Relaxed structures from a DFT study of ClF3 adsorbed on amorphous SiO2 with 4.1 Si-CH3 per nm²

They can include metastable forms and reference structures, such as a clean host or a free molecule. Learned potentials proposed many of the starting structures, and made any amorphous part.

A slab (C6ClF3H24O54Si29), relaxed in r2SCAN+rVV10 with the first 34 atoms held:
117
Lattice="12.0481 0 0 -0.1842 12.0409 0 0 0 32" pbc="T T F"
H 6.495 8.504 5
H 1.397 2.37 5.221
H 5.891 4.253 5.189
H 11.44 11.547 5.236
O 0.269 11.591 5.618
O 0.771 2.226 5.933
O 8.161 3.645 6.092
H 10.633 4.226 6.212
Si 6.606 3.958 6.436
Si 6.571 8.685 6.449
Si 0.771 0.764 6.654
O 7.192 10.182 6.744
H 2.94 4.14 6.884
Si 9.444 3.98 7.027
O 5.941 2.668 7.147
O 7.549 7.546 7.092
O 5.076 8.57 7.086
O 2.237 0.405 7.21
O 6.488 5.182 7.481
O 9.145 0.083 7.704
O 11.695 0.874 7.784
O 9.067 5.368 7.81
O 3.884 10.753 7.875
O 9.703 2.679 7.951
Si 7.654 6.183 7.968
Si 7.948 10.878 8
Si 3.326 0.06 8.346
Si 10.2 1.178 8.301
Si 4.285 9.267 8.312
O 8.806 9.659 8.647
O 2.967 8.441 8.835
O 6.863 11.426 9.101
O 5.329 9.28 9.562
O 2.308 11.819 9.685
Si 3.001 4.313 8.331
O 3.017 5.907 8.468
O 4.471 1.162 8.658
Si 5.357 2.516 8.666
O 4.357 3.734 8.99
O 1.764 3.667 9.166
O 7.334 6.456 9.528
Si 2.862 7.029 9.59
O 6.516 2.63 9.808
O 10.344 1.093 9.901
Si 9.224 9.489 10.204
O 1.431 6.787 10.327
O 10.704 10.053 10.436
O 11.71 3.281 10.601
O 4.148 7.034 10.588
Si 1.277 3.338 10.674
O 9.046 7.977 10.716
Si 7.107 11.462 10.711
O 9.022 3.147 10.818
Si 10.44 2.333 10.943
Si 4.986 8.403 10.92
Si 7.574 2.415 11.021
Si 7.708 7.089 10.966
Si 2.028 0.321 11.13
O 7.928 0.848 11.052
O 8.204 10.36 11.093
O 1.99 1.96 11.181
O 0.341 11.866 11.36
O 6.428 7.964 11.514
O 1.688 4.586 11.696
Si 11.456 10.617 11.749
O 5.887 11.234 11.745
Si 1.183 6.163 11.807
O 3.974 9.26 11.847
O 8.067 5.994 12.075
O 0.339 9.366 12.186
O 2.802 11.679 12.247
O 10.732 1.768 12.414
O 11.741 6.187 12.448
O 7.052 2.735 12.526
O 1.966 7.213 12.786
Si 3.389 10.319 12.931
O 10.409 11.196 12.859
H 10.408 4.317 13.167
H 8.928 3.451 13.295
Si 1.171 8.561 13.318
Si 5.995 11.213 13.408
Si 10.305 0.651 13.511
F 4.439 4.403 13.592
Si 8.578 5.847 13.628
H 7.09 9.096 13.733
H 8.314 10.352 13.7
O 8.737 0.97 13.829
Cl 2.953 3.544 13.775
C 9.489 4.246 13.75
O 6.187 0.698 13.921
Si 7.338 1.826 13.888
O 2.272 9.593 13.859
O 4.569 10.669 13.947
Si 11.334 6.649 14.006
O 9.746 6.964 13.985
F 1.505 2.629 14.07
C 7.315 10.114 14.052
O 0.075 8.042 14.38
H 6.311 5.47 14.491
H 6.792 7.157 14.647
C 7.142 6.128 14.748
H 9.754 3.968 14.768
H 0.289 0.584 14.875
H -0.052 4.399 14.883
C 11.281 0.783 15.058
F 3.596 2.821 15.077
H 7.303 10.14 15.144
C 11.953 5.423 15.248
H 6.162 3.267 15.445
H 11.199 1.778 15.499
C 7.132 2.769 15.452
H 0.914 5.724 15.54
H 7.895 3.506 15.672
H 10.92 0.054 15.787
H 7.404 5.969 15.796
H 11.341 5.439 16.154
H 7.118 2.035 16.261

A slab (C6ClF3H24O54Si29), relaxed in r2SCAN+rVV10 with the first 34 atoms held:
117
Lattice="12.0481 0 0 -0.1842 12.0409 0 0 0 32" pbc="T T F"
H 6.495 8.504 5
H 1.397 2.37 5.221
H 5.891 4.253 5.189
H 11.44 11.547 5.236
O 0.269 11.591 5.618
O 0.771 2.226 5.933
O 8.161 3.645 6.092
H 10.633 4.226 6.212
Si 6.606 3.958 6.436
Si 6.571 8.685 6.449
Si 0.771 0.764 6.654
O 7.192 10.182 6.744
H 2.94 4.14 6.884
Si 9.444 3.98 7.027
O 5.941 2.668 7.147
O 7.549 7.546 7.092
O 5.076 8.57 7.086
O 2.237 0.405 7.21
O 6.488 5.182 7.481
O 9.145 0.083 7.704
O 11.695 0.874 7.784
O 9.067 5.368 7.81
O 3.884 10.753 7.875
O 9.703 2.679 7.951
Si 7.654 6.183 7.968
Si 7.948 10.878 8
Si 3.326 0.06 8.346
Si 10.2 1.178 8.301
Si 4.285 9.267 8.312
O 8.806 9.659 8.647
O 2.967 8.441 8.835
O 6.863 11.426 9.101
O 5.329 9.28 9.562
O 2.308 11.819 9.685
Si 2.993 4.305 8.336
O 2.989 5.9 8.482
O 4.47 1.164 8.659
Si 5.355 2.519 8.666
O 4.363 3.743 8.985
O 1.774 3.632 9.172
O 7.333 6.454 9.527
Si 2.849 7.031 9.596
O 6.512 2.628 9.812
O 10.326 1.081 9.902
Si 9.228 9.485 10.203
O 1.421 6.819 10.339
O 10.708 10.042 10.443
O 11.708 3.261 10.587
O 4.146 7.032 10.584
Si 1.278 3.339 10.69
O 9.047 7.974 10.715
Si 7.106 11.453 10.708
O 9.016 3.138 10.82
Si 10.437 2.325 10.938
Si 4.99 8.395 10.916
Si 7.567 2.413 11.027
Si 7.712 7.083 10.964
Si 2.022 0.323 11.129
O 7.904 0.842 11.072
O 8.21 10.36 11.092
O 1.98 1.956 11.213
O 0.334 11.865 11.352
O 6.431 7.956 11.512
O 1.649 4.597 11.682
O 5.881 11.196 11.735
Si 1.164 6.159 11.806
Si 11.458 10.616 11.754
O 3.992 9.245 11.867
O 8.071 5.983 12.068
O 0.35 9.376 12.199
O 2.791 11.655 12.239
O 10.725 1.764 12.412
O 11.713 6.212 12.435
O 7.05 2.738 12.537
O 1.948 7.202 12.8
Si 3.37 10.303 12.924
O 10.412 11.193 12.867
H 10.402 4.306 13.187
H 8.928 3.433 13.307
Si 1.161 8.55 13.331
Si 6.009 11.189 13.389
Si 10.306 0.649 13.514
Si 8.567 5.832 13.625
H 7.075 9.062 13.746
H 8.308 10.312 13.709
O 8.736 0.956 13.833
C 9.479 4.235 13.764
O 6.19 0.677 13.886
Si 7.338 1.81 13.887
O 2.281 9.569 13.874
O 4.558 10.679 13.948
Si 11.318 6.649 14
O 9.724 6.951 14.001
C 7.304 10.082 14.055
H 6.297 5.402 14.442
O 0.051 8.045 14.385
H 6.72 7.106 14.593
C 7.1 6.09 14.714
H 0.316 0.714 14.843
H 9.737 3.966 14.786
H -0.037 4.393 14.825
C 11.297 0.821 15.045
H 7.276 10.129 15.147
C 11.963 5.408 15.215
F 2.527 0.238 15.511
H 11.134 1.794 15.512
C 7.102 2.718 15.466
H 6.102 3.156 15.482
H 0.927 5.711 15.494
H 7.822 3.497 15.689
H 11.023 0.05 15.768
H 7.335 5.948 15.771
H 11.367 5.396 16.13
Cl 3.935 11.888 16.088
H 7.138 1.969 16.262
F 5.511 11.55 16.745
F 3.752 0.6 17.481

A slab (C6ClF3H24O54Si29), relaxed in r2SCAN+rVV10 with the first 34 atoms held:
117
Lattice="12.0481 0 0 -0.1842 12.0409 0 0 0 32" pbc="T T F"
H 6.495 8.504 5
H 1.397 2.37 5.221
H 5.891 4.253 5.189
H 11.44 11.547 5.236
O 0.269 11.591 5.618
O 0.771 2.226 5.933
O 8.161 3.645 6.092
H 10.633 4.226 6.212
Si 6.606 3.958 6.436
Si 6.571 8.685 6.449
Si 0.771 0.764 6.654
O 7.192 10.182 6.744
H 2.94 4.14 6.884
Si 9.444 3.98 7.027
O 5.941 2.668 7.147
O 7.549 7.546 7.092
O 5.076 8.57 7.086
O 2.237 0.405 7.21
O 6.488 5.182 7.481
O 9.145 0.083 7.704
O 11.695 0.874 7.784
O 9.067 5.368 7.81
O 3.884 10.753 7.875
O 9.703 2.679 7.951
Si 7.654 6.183 7.968
Si 7.948 10.878 8
Si 3.326 0.06 8.346
Si 10.2 1.178 8.301
Si 4.285 9.267 8.312
O 8.806 9.659 8.647
O 2.967 8.441 8.835
O 6.863 11.426 9.101
O 5.329 9.28 9.562
O 2.308 11.819 9.685
Si 2.997 4.303 8.334
O 2.99 5.897 8.475
O 4.469 1.164 8.658
Si 5.357 2.517 8.666
O 4.366 3.744 8.986
O 1.778 3.625 9.168
O 7.339 6.451 9.531
Si 2.851 7.029 9.589
O 6.514 2.622 9.813
O 10.333 1.085 9.901
Si 9.224 9.493 10.204
O 1.417 6.813 10.325
O 10.701 10.059 10.443
O 11.709 3.267 10.584
O 4.147 7.026 10.578
Si 1.279 3.333 10.684
O 9.051 7.98 10.712
Si 7.1 11.456 10.711
O 9.016 3.142 10.819
Si 10.438 2.331 10.936
Si 4.984 8.394 10.915
Si 7.57 2.407 11.027
Si 7.716 7.092 10.962
Si 2.027 0.315 11.133
O 7.921 0.839 11.069
O 8.196 10.354 11.093
O 1.974 1.951 11.214
O 0.343 11.85 11.368
O 6.427 7.951 11.511
O 1.658 4.593 11.674
O 5.875 11.223 11.738
Si 1.17 6.152 11.791
Si 11.447 10.615 11.763
O 3.973 9.242 11.85
O 8.102 6.009 12.078
O 0.303 9.352 12.219
O 2.799 11.658 12.244
O 10.727 1.775 12.411
O 11.715 6.192 12.428
O 7.052 2.73 12.537
O 1.947 7.2 12.782
Si 3.384 10.302 12.931
O 10.401 11.206 12.868
H 10.395 4.31 13.187
H 8.913 3.453 13.306
Si 1.161 8.544 13.326
Si 5.988 11.195 13.4
Si 10.313 0.661 13.518
Si 8.568 5.841 13.637
H 7.092 9.078 13.685
H 8.307 10.349 13.722
C 9.475 4.244 13.768
O 6.2 0.677 13.92
O 8.752 0.98 13.858
Si 7.34 1.814 13.898
O 2.266 9.576 13.859
O 4.562 10.658 13.946
Si 11.364 6.603 14
O 9.759 6.946 14.046
C 7.302 10.09 14.037
H 6.271 5.483 14.36
O 0.084 7.999 14.401
H 6.75 7.157 14.608
C 7.088 6.122 14.7
H 0.354 0.724 14.785
H 9.729 3.971 14.79
H -0.018 4.336 14.807
C 11.343 0.843 15.026
H 7.261 10.093 15.129
C -0.051 5.349 15.203
H 11.206 1.824 15.483
C 7.105 2.758 15.457
H 6.1 3.185 15.468
H 0.965 5.641 15.478
H 7.816 3.551 15.661
H 11.082 0.081 15.762
H 7.279 5.922 15.753
F 9.926 9.842 15.767
H 11.399 5.344 16.118
H 7.157 2.035 16.274
Cl 9.594 8.239 16.312
F 9.274 6.667 17.003
F 9.46 8.844 17.815

A slab (C6ClF3H24O54Si29), relaxed in r2SCAN+rVV10 with the first 34 atoms held:
117
Lattice="12.0481 0 0 -0.1842 12.0409 0 0 0 32" pbc="T T F"
H 6.495 8.504 5
H 1.397 2.37 5.221
H 5.891 4.253 5.189
H 11.44 11.547 5.236
O 0.269 11.591 5.618
O 0.771 2.226 5.933
O 8.161 3.645 6.092
H 10.633 4.226 6.212
Si 6.606 3.958 6.436
Si 6.571 8.685 6.449
Si 0.771 0.764 6.654
O 7.192 10.182 6.744
H 2.94 4.14 6.884
Si 9.444 3.98 7.027
O 5.941 2.668 7.147
O 7.549 7.546 7.092
O 5.076 8.57 7.086
O 2.237 0.405 7.21
O 6.488 5.182 7.481
O 9.145 0.083 7.704
O 11.695 0.874 7.784
O 9.067 5.368 7.81
O 3.884 10.753 7.875
O 9.703 2.679 7.951
Si 7.654 6.183 7.968
Si 7.948 10.878 8
Si 3.326 0.06 8.346
Si 10.2 1.178 8.301
Si 4.285 9.267 8.312
O 8.806 9.659 8.647
O 2.967 8.441 8.835
O 6.863 11.426 9.101
O 5.329 9.28 9.562
O 2.308 11.819 9.685
Si 2.999 4.303 8.334
O 2.99 5.897 8.477
O 4.469 1.165 8.662
Si 5.359 2.518 8.665
O 4.365 3.741 8.988
O 1.78 3.621 9.17
O 7.335 6.457 9.527
Si 2.856 7.029 9.592
O 6.524 2.635 9.801
O 10.338 1.076 9.902
Si 9.226 9.49 10.204
O 1.428 6.807 10.334
O 10.707 10.053 10.434
O 11.723 3.239 10.602
O 4.154 7.027 10.577
Si 1.287 3.334 10.686
O 9.05 7.979 10.716
Si 7.105 11.459 10.711
O 9.035 3.136 10.82
Si 4.991 8.394 10.918
O 7.92 0.848 11.05
Si 10.445 2.309 10.951
Si 7.579 2.417 11.015
Si 7.715 7.087 10.964
Si 2.033 0.31 11.136
O 8.206 10.361 11.092
O 2.014 1.96 11.234
O 0.34 11.869 11.361
O 6.434 7.958 11.513
O 1.665 4.588 11.682
Si 11.459 10.615 11.748
O 5.884 11.229 11.745
Si 1.176 6.155 11.803
O 3.984 9.239 11.86
O 8.081 5.984 12.062
O 0.345 9.369 12.186
O 2.812 11.651 12.233
O 10.731 1.748 12.428
O 11.724 6.199 12.428
O 7.056 2.747 12.517
O 1.954 7.202 12.794
Si 3.389 10.298 12.937
O 10.407 11.183 12.859
H 10.406 4.311 13.145
H 8.949 3.413 13.305
Si 1.163 8.551 13.32
F 4.448 3.784 13.409
Si 5.982 11.223 13.408
Si 10.276 0.629 13.515
Si 8.574 5.82 13.618
Cl 3.187 2.666 13.743
C 9.497 4.227 13.742
H 8.298 10.34 13.682
O 8.701 0.946 13.794
H 7.052 9.109 13.798
O 6.147 0.719 13.901
Si 7.32 1.828 13.872
O 2.27 9.577 13.865
Si 11.331 6.638 13.993
O 9.737 6.931 14.005
O 4.563 10.668 13.952
C 7.304 10.136 14.068
F 1.946 1.567 14.236
H 6.289 5.42 14.407
O 0.056 8.038 14.374
H 6.753 7.107 14.605
C 7.106 6.079 14.705
H 9.781 3.968 14.76
H -0.021 4.379 14.81
H 0.161 0.433 15.026
C 11.169 0.743 15.113
C -0.053 5.396 15.199
H 7.319 10.206 15.158
F 3.668 2.688 15.29
H 11.149 1.759 15.511
C 7.15 2.751 15.452
H 6.195 3.277 15.467
H 0.967 5.695 15.454
H 7.937 3.462 15.677
H 10.68 0.087 15.837
H 7.329 5.906 15.759
H 11.42 5.389 16.128
H 7.125 2.003 16.248

A slab (C6ClF3H24O54Si29), relaxed in r2SCAN+rVV10 with the first 34 atoms held:
117
Lattice="12.0481 0 0 -0.1842 12.0409 0 0 0 32" pbc="T T F"
H 6.495 8.504 5
H 1.397 2.37 5.221
H 5.891 4.253 5.189
H 11.44 11.547 5.236
O 0.269 11.591 5.618
O 0.771 2.226 5.933
O 8.161 3.645 6.092
H 10.633 4.226 6.212
Si 6.606 3.958 6.436
Si 6.571 8.685 6.449
Si 0.771 0.764 6.654
O 7.192 10.182 6.744
H 2.94 4.14 6.884
Si 9.444 3.98 7.027
O 5.941 2.668 7.147
O 7.549 7.546 7.092
O 5.076 8.57 7.086
O 2.237 0.405 7.21
O 6.488 5.182 7.481
O 9.145 0.083 7.704
O 11.695 0.874 7.784
O 9.067 5.368 7.81
O 3.884 10.753 7.875
O 9.703 2.679 7.951
Si 7.654 6.183 7.968
Si 7.948 10.878 8
Si 3.326 0.06 8.346
Si 10.2 1.178 8.301
Si 4.285 9.267 8.312
O 8.806 9.659 8.647
O 2.967 8.441 8.835
O 6.863 11.426 9.101
O 5.329 9.28 9.562
O 2.308 11.819 9.685
Si 2.975 4.273 8.339
O 2.859 5.861 8.517
O 4.451 1.179 8.655
Si 5.345 2.527 8.66
O 4.377 3.776 8.971
O 1.819 3.487 9.165
O 7.384 6.429 9.54
Si 2.952 7.025 9.602
O 6.481 2.613 9.818
O 10.3 1.078 9.909
Si 9.194 9.505 10.202
O 11.651 3.261 10.431
O 4.344 6.955 10.437
O 10.632 10.157 10.451
Si 1.206 3.24 10.645
O 1.668 6.934 10.557
O 9.114 7.979 10.69
Si 7.073 11.474 10.719
O 8.966 3.178 10.755
Si 10.381 2.378 10.884
Si 5.095 8.335 10.883
Si 7.541 2.436 11.03
Si 7.802 7.057 10.966
O 7.888 0.86 11.109
O 8.13 10.326 11.092
Si 1.981 0.186 11.163
O 1.805 1.827 11.247
O 6.53 7.94 11.505
O 0.384 11.575 11.547
O 1.52 4.511 11.634
O 5.828 11.263 11.73
Si 1.298 6.105 11.889
O 4.067 9.099 11.856
Si 11.205 10.608 11.894
O 8.214 6.001 12.097
O 2.812 11.513 12.215
O 11.827 6.545 12.259
O 10.694 1.942 12.395
H 4.129 3.424 12.351
O 7.039 2.839 12.52
O 11.555 9.218 12.632
O 10.179 11.427 12.843
Si 3.396 10.149 12.89
O 2.253 6.638 13.101
H 10.711 4.606 13.319
Si 11.332 7.749 13.26
C 3.925 3.461 13.422
Si 5.93 11.266 13.395
Si 10.24 0.869 13.526
H 2.86 3.594 13.602
Si 8.819 6.137 13.628
H 7.182 9.223 13.636
O 9.814 7.469 13.684
O 2.293 9.284 13.705
H 8.284 10.578 13.791
O 6.145 0.765 13.888
O 8.708 1.216 13.926
Si 7.251 1.954 13.902
H 4.285 2.551 13.905
H 9.319 3.733 13.929
O 4.527 10.637 13.922
F 4.602 4.556 13.958
C 9.869 4.666 14.009
C 7.29 10.227 14.048
Si 1.917 7.792 14.197
O 0.332 7.722 14.52
H 6.642 5.67 14.642
H 6.968 7.397 14.631
H 0.326 0.808 14.72
C 7.421 6.418 14.795
C 11.332 0.99 14.994
H 10.268 4.74 15.025
H 7.2 10.164 15.135
H 11.273 1.983 15.443
C 7.007 2.936 15.43
H 6.053 3.463 15.418
F 2.719 7.448 15.514
H 7.796 3.665 15.606
H 11.051 0.256 15.752
H 7.748 6.373 15.836
Cl 1.918 4.947 16.086
F 1.287 3.436 16.233
H 7.002 2.238 16.27
